Relaxed structures from a DFT study of PH3 adsorbed on bare Cu(100)

They can include metastable forms and reference structures, such as a clean host or a free molecule. Learned potentials proposed many of the starting structures, and made any amorphous part.

A slab (Cu64H3P), relaxed in r2SCAN+rVV10 with the first 32 atoms held:
68
Lattice="10.07 0 0 0 10.07 0 0 0 22" pbc="T T F"
Cu 1.259 1.259 5
Cu 3.776 1.259 5
Cu 6.294 1.259 5
Cu 8.811 1.259 5
Cu 1.259 3.776 5
Cu 3.776 3.776 5
Cu 6.294 3.776 5
Cu 8.811 3.776 5
Cu 1.259 6.294 5
Cu 3.776 6.294 5
Cu 6.294 6.294 5
Cu 8.811 6.294 5
Cu 1.259 8.811 5
Cu 3.776 8.811 5
Cu 6.294 8.811 5
Cu 8.811 8.811 5
Cu 0 0 6.78
Cu 2.518 0 6.78
Cu 5.035 0 6.78
Cu 7.553 0 6.78
Cu 0 2.518 6.78
Cu 2.518 2.518 6.78
Cu 5.035 2.518 6.78
Cu 7.553 2.518 6.78
Cu 0 5.035 6.78
Cu 2.518 5.035 6.78
Cu 5.035 5.035 6.78
Cu 7.553 5.035 6.78
Cu 0 7.553 6.78
Cu 2.518 7.553 6.78
Cu 5.035 7.553 6.78
Cu 7.553 7.553 6.78
Cu 1.262 1.256 8.571
Cu 3.773 1.256 8.571
Cu 6.292 1.26 8.57
Cu 8.813 1.26 8.571
Cu 1.258 3.774 8.57
Cu 3.779 3.775 8.571
Cu 6.306 3.788 8.588
Cu 8.8 3.789 8.588
Cu 1.258 6.296 8.57
Cu 3.778 6.296 8.571
Cu 6.306 6.282 8.588
Cu 8.8 6.281 8.589
Cu 1.262 8.814 8.571
Cu 3.774 8.814 8.572
Cu 6.292 8.81 8.571
Cu 8.813 8.809 8.572
Cu 2.518 0 10.313
Cu 5.037 0 10.308
Cu 7.553 0 10.308
Cu 10.068 0 10.308
Cu 0.003 2.515 10.298
Cu 2.518 2.52 10.308
Cu 5.034 2.515 10.3
Cu 7.551 2.491 10.309
Cu 0.027 5.036 10.309
Cu 2.518 5.035 10.308
Cu 5.01 5.036 10.308
Cu 0.002 7.554 10.3
Cu 2.518 7.551 10.308
Cu 5.034 7.554 10.302
Cu 7.551 7.577 10.309
Cu 7.552 5.035 10.432
P 7.54 5.015 12.653
H 6.323 4.818 13.345
H 8.307 4.057 13.355
H 7.974 6.156 13.368

A slab (Cu64H3P), relaxed in r2SCAN+rVV10 with the first 32 atoms held:
68
Lattice="10.07 0 0 0 10.07 0 0 0 22" pbc="T T F"
Cu 1.259 1.259 5
Cu 3.776 1.259 5
Cu 6.294 1.259 5
Cu 8.811 1.259 5
Cu 1.259 3.776 5
Cu 3.776 3.776 5
Cu 6.294 3.776 5
Cu 8.811 3.776 5
Cu 1.259 6.294 5
Cu 3.776 6.294 5
Cu 6.294 6.294 5
Cu 8.811 6.294 5
Cu 1.259 8.811 5
Cu 3.776 8.811 5
Cu 6.294 8.811 5
Cu 8.811 8.811 5
Cu 0 0 6.78
Cu 2.518 0 6.78
Cu 5.035 0 6.78
Cu 7.553 0 6.78
Cu 0 2.518 6.78
Cu 2.518 2.518 6.78
Cu 5.035 2.518 6.78
Cu 7.553 2.518 6.78
Cu 0 5.035 6.78
Cu 2.518 5.035 6.78
Cu 5.035 5.035 6.78
Cu 7.553 5.035 6.78
Cu 0 7.553 6.78
Cu 2.518 7.553 6.78
Cu 5.035 7.553 6.78
Cu 7.553 7.553 6.78
Cu 1.256 1.262 8.571
Cu 3.774 1.258 8.57
Cu 6.296 1.258 8.57
Cu 8.815 1.262 8.571
Cu 1.256 3.774 8.571
Cu 3.774 3.778 8.571
Cu 6.296 3.778 8.571
Cu 8.815 3.773 8.571
Cu 1.26 6.292 8.57
Cu 3.788 6.306 8.587
Cu 6.282 6.306 8.587
Cu 8.81 6.292 8.57
Cu 1.261 8.813 8.571
Cu 3.789 8.799 8.589
Cu 6.282 8.799 8.589
Cu 8.81 8.813 8.571
Cu 2.516 0.002 10.299
Cu 5.035 0.026 10.31
Cu 7.555 0.003 10.299
Cu 0 2.518 10.313
Cu 2.52 2.518 10.308
Cu 5.035 2.518 10.308
Cu 7.551 2.518 10.308
Cu 0 5.037 10.308
Cu 2.516 5.034 10.301
Cu 5.035 5.01 10.308
Cu 7.555 5.034 10.3
Cu 0 7.553 10.308
Cu 2.492 7.55 10.309
Cu 7.579 7.55 10.309
Cu 0 10.068 10.308
Cu 5.035 7.552 10.431
P 5.037 7.521 12.652
H 5.133 6.286 13.334
H 3.93 8.037 13.363
H 6.049 8.203 13.366

A slab (Cu64H3P), relaxed in r2SCAN+rVV10 with the first 32 atoms held:
68
Lattice="10.07 0 0 0 10.07 0 0 0 22" pbc="T T F"
Cu 1.259 1.259 5
Cu 3.776 1.259 5
Cu 6.294 1.259 5
Cu 8.811 1.259 5
Cu 1.259 3.776 5
Cu 3.776 3.776 5
Cu 6.294 3.776 5
Cu 8.811 3.776 5
Cu 1.259 6.294 5
Cu 3.776 6.294 5
Cu 6.294 6.294 5
Cu 8.811 6.294 5
Cu 1.259 8.811 5
Cu 3.776 8.811 5
Cu 6.294 8.811 5
Cu 8.811 8.811 5
Cu 0 0 6.78
Cu 2.518 0 6.78
Cu 5.035 0 6.78
Cu 7.553 0 6.78
Cu 0 2.518 6.78
Cu 2.518 2.518 6.78
Cu 5.035 2.518 6.78
Cu 7.553 2.518 6.78
Cu 0 5.035 6.78
Cu 2.518 5.035 6.78
Cu 5.035 5.035 6.78
Cu 7.553 5.035 6.78
Cu 0 7.553 6.78
Cu 2.518 7.553 6.78
Cu 5.035 7.553 6.78
Cu 7.553 7.553 6.78
Cu 1.259 1.259 8.575
Cu 3.773 1.257 8.571
Cu 6.294 1.259 8.571
Cu 8.815 1.257 8.571
Cu 1.259 3.776 8.573
Cu 3.781 3.779 8.581
Cu 6.294 3.784 8.586
Cu 8.807 3.779 8.581
Cu 1.259 6.295 8.572
Cu 3.78 6.291 8.58
Cu 6.294 6.287 8.586
Cu 8.807 6.292 8.58
Cu 1.259 8.812 8.576
Cu 3.773 8.814 8.571
Cu 6.294 8.812 8.572
Cu 8.814 8.814 8.571
Cu -0.001 0.001 10.313
Cu 2.519 0.001 10.313
Cu 5.036 0.001 10.31
Cu 7.552 0.001 10.31
Cu 0 2.519 10.31
Cu 2.518 2.519 10.31
Cu 5.032 2.504 10.302
Cu 7.556 2.504 10.304
Cu 0.008 5.036 10.312
Cu 2.51 5.036 10.312
Cu 5.017 5.037 10.345
Cu 7.571 5.038 10.344
Cu 0 7.551 10.31
Cu 2.519 7.551 10.31
Cu 5.032 7.565 10.303
Cu 7.556 7.565 10.303
H 5.257 5.17 12.382
H 7.355 5.181 12.378
H 6.315 3.461 12.923
P 6.309 4.829 13.315

A slab (Cu64H3P), relaxed in rev-vdW-DF2 with the first 32 atoms held:
68
Lattice="10.204 0 0 0 10.204 0 0 0 22.2926" pbc="T T F"
Cu 1.276 1.276 5.067
Cu 3.826 1.276 5.067
Cu 6.378 1.276 5.067
Cu 8.928 1.276 5.067
Cu 1.276 3.826 5.067
Cu 3.826 3.826 5.067
Cu 6.378 3.826 5.067
Cu 8.928 3.826 5.067
Cu 1.276 6.378 5.067
Cu 3.826 6.378 5.067
Cu 6.378 6.378 5.067
Cu 8.928 6.378 5.067
Cu 1.276 8.928 5.067
Cu 3.826 8.928 5.067
Cu 6.378 8.928 5.067
Cu 8.928 8.928 5.067
Cu 0 0 6.87
Cu 2.551 0 6.87
Cu 5.102 0 6.87
Cu 7.653 0 6.87
Cu 0 2.551 6.87
Cu 2.551 2.551 6.87
Cu 5.102 2.551 6.87
Cu 7.653 2.551 6.87
Cu 0 5.102 6.87
Cu 2.551 5.102 6.87
Cu 5.102 5.102 6.87
Cu 7.653 5.102 6.87
Cu 0 7.653 6.87
Cu 2.551 7.653 6.87
Cu 5.102 7.653 6.87
Cu 7.653 7.653 6.87
Cu 1.273 1.279 8.681
Cu 3.824 1.275 8.679
Cu 6.381 1.275 8.679
Cu 8.932 1.279 8.681
Cu 1.273 3.824 8.681
Cu 3.824 3.828 8.679
Cu 6.381 3.828 8.679
Cu 8.931 3.824 8.682
Cu 1.276 6.374 8.678
Cu 3.84 6.391 8.699
Cu 6.365 6.391 8.699
Cu 8.928 6.374 8.679
Cu 1.277 8.931 8.679
Cu 3.84 8.916 8.699
Cu 6.364 8.916 8.699
Cu 8.927 8.931 8.68
Cu 2.55 0.002 10.433
Cu 5.102 0.029 10.439
Cu 7.655 0.002 10.433
Cu 0 2.551 10.447
Cu 2.553 2.551 10.442
Cu 5.102 2.552 10.441
Cu 7.651 2.551 10.442
Cu 0 5.104 10.442
Cu 2.551 5.102 10.436
Cu 5.102 5.075 10.435
Cu 7.654 5.101 10.435
Cu 0 7.653 10.441
Cu 2.523 7.651 10.437
Cu 7.681 7.651 10.438
Cu 0 10.202 10.442
Cu 5.102 7.653 10.568
P 5.102 7.663 12.821
H 5.229 6.436 13.532
H 3.974 8.167 13.529
H 6.101 8.388 13.531

A slab (Cu64H3P), relaxed in vdW-DF2 with the first 32 atoms held:
68
Lattice="10.6168 0 0 0 10.6168 0 0 0 23.1946" pbc="T T F"
Cu 1.327 1.327 5.271
Cu 3.981 1.327 5.271
Cu 6.636 1.327 5.271
Cu 9.289 1.327 5.271
Cu 1.327 3.981 5.271
Cu 3.981 3.981 5.271
Cu 6.636 3.981 5.271
Cu 9.289 3.981 5.271
Cu 1.327 6.636 5.271
Cu 3.981 6.636 5.271
Cu 6.636 6.636 5.271
Cu 9.289 6.636 5.271
Cu 1.327 9.289 5.271
Cu 3.981 9.289 5.271
Cu 6.636 9.289 5.271
Cu 9.289 9.289 5.271
Cu 0 0 7.148
Cu 2.655 0 7.148
Cu 5.308 0 7.148
Cu 7.963 0 7.148
Cu 0 2.655 7.148
Cu 2.655 2.655 7.148
Cu 5.308 2.655 7.148
Cu 7.963 2.655 7.148
Cu 0 5.308 7.148
Cu 2.655 5.308 7.148
Cu 5.308 5.308 7.148
Cu 7.963 5.308 7.148
Cu 0 7.963 7.148
Cu 2.655 7.963 7.148
Cu 5.308 7.963 7.148
Cu 7.963 7.963 7.148
Cu 1.324 1.331 9.029
Cu 3.975 1.327 9.021
Cu 6.641 1.327 9.022
Cu 9.294 1.332 9.028
Cu 1.324 3.978 9.029
Cu 3.975 3.981 9.021
Cu 6.642 3.982 9.022
Cu 9.294 3.978 9.029
Cu 1.327 6.629 9.021
Cu 9.29 6.629 9.021
Cu 1.328 9.296 9.022
Cu 9.29 9.296 9.022
Cu 4.003 6.657 9.06
Cu 6.615 6.657 9.06
Cu 4.003 9.269 9.062
Cu 6.615 9.269 9.062
Cu 2.653 0.002 10.843
Cu 5.306 0.048 10.838
Cu 7.966 0.003 10.84
Cu 5.309 2.654 10.849
Cu 2.653 5.308 10.844
Cu 5.306 5.261 10.834
Cu 7.965 5.306 10.841
Cu 0.001 7.963 10.849
Cu 2.608 7.961 10.834
Cu 8.011 7.961 10.838
Cu 0.001 -0.001 10.851
Cu 0 2.655 10.859
Cu 2.655 2.655 10.851
Cu 7.961 2.655 10.851
Cu 0.001 5.31 10.851
Cu 5.308 7.962 11.028
P 5.335 7.965 13.377
H 5.738 6.8 14.077
H 4.136 8.203 14.093
H 6.152 8.89 14.073

A slab (Cu64H3P), relaxed in RPBE with the first 32 atoms held:
68
Lattice="10.3882 0 0 0 10.3882 0 0 0 22.6952" pbc="T T F"
Cu 1.299 1.299 5.158
Cu 3.895 1.299 5.158
Cu 6.493 1.299 5.158
Cu 9.089 1.299 5.158
Cu 1.299 3.895 5.158
Cu 3.895 3.895 5.158
Cu 6.493 3.895 5.158
Cu 9.089 3.895 5.158
Cu 1.299 6.493 5.158
Cu 3.895 6.493 5.158
Cu 6.493 6.493 5.158
Cu 9.089 6.493 5.158
Cu 1.299 9.089 5.158
Cu 3.895 9.089 5.158
Cu 6.493 9.089 5.158
Cu 9.089 9.089 5.158
Cu 0 0 6.994
Cu 2.598 0 6.994
Cu 5.194 0 6.994
Cu 7.792 0 6.994
Cu 0 2.598 6.994
Cu 2.598 2.598 6.994
Cu 5.194 2.598 6.994
Cu 7.792 2.598 6.994
Cu 0 5.194 6.994
Cu 2.598 5.194 6.994
Cu 5.194 5.194 6.994
Cu 7.792 5.194 6.994
Cu 0 7.792 6.994
Cu 2.598 7.792 6.994
Cu 5.194 7.792 6.994
Cu 7.792 7.792 6.994
Cu 1.296 1.302 8.836
Cu 3.893 1.297 8.833
Cu 6.496 1.296 8.833
Cu 9.093 1.302 8.836
Cu 1.296 3.893 8.836
Cu 3.892 3.897 8.833
Cu 6.496 3.897 8.833
Cu 9.093 3.893 8.836
Cu 1.3 6.489 8.832
Cu 9.089 6.489 8.832
Cu 1.3 9.093 8.833
Cu 9.088 9.093 8.833
Cu 3.913 6.51 8.861
Cu 6.476 6.51 8.861
Cu 3.914 9.072 8.862
Cu 6.475 9.072 8.862
Cu 2.596 0.001 10.608
Cu 5.193 0.03 10.614
Cu 7.793 0.002 10.607
Cu 0 2.597 10.623
Cu 2.599 2.597 10.616
Cu 5.194 2.597 10.614
Cu 7.789 2.597 10.616
Cu 0.001 5.197 10.616
Cu 2.596 5.193 10.609
Cu 5.193 5.162 10.61
Cu 7.793 5.193 10.607
Cu 0 7.791 10.614
Cu 2.566 7.79 10.61
Cu 7.823 7.79 10.613
Cu 0 10.386 10.616
Cu 5.194 7.789 10.799
P 5.201 7.764 13.09
H 5.544 6.574 13.794
H 4.008 8.048 13.817
H 6.053 8.641 13.822
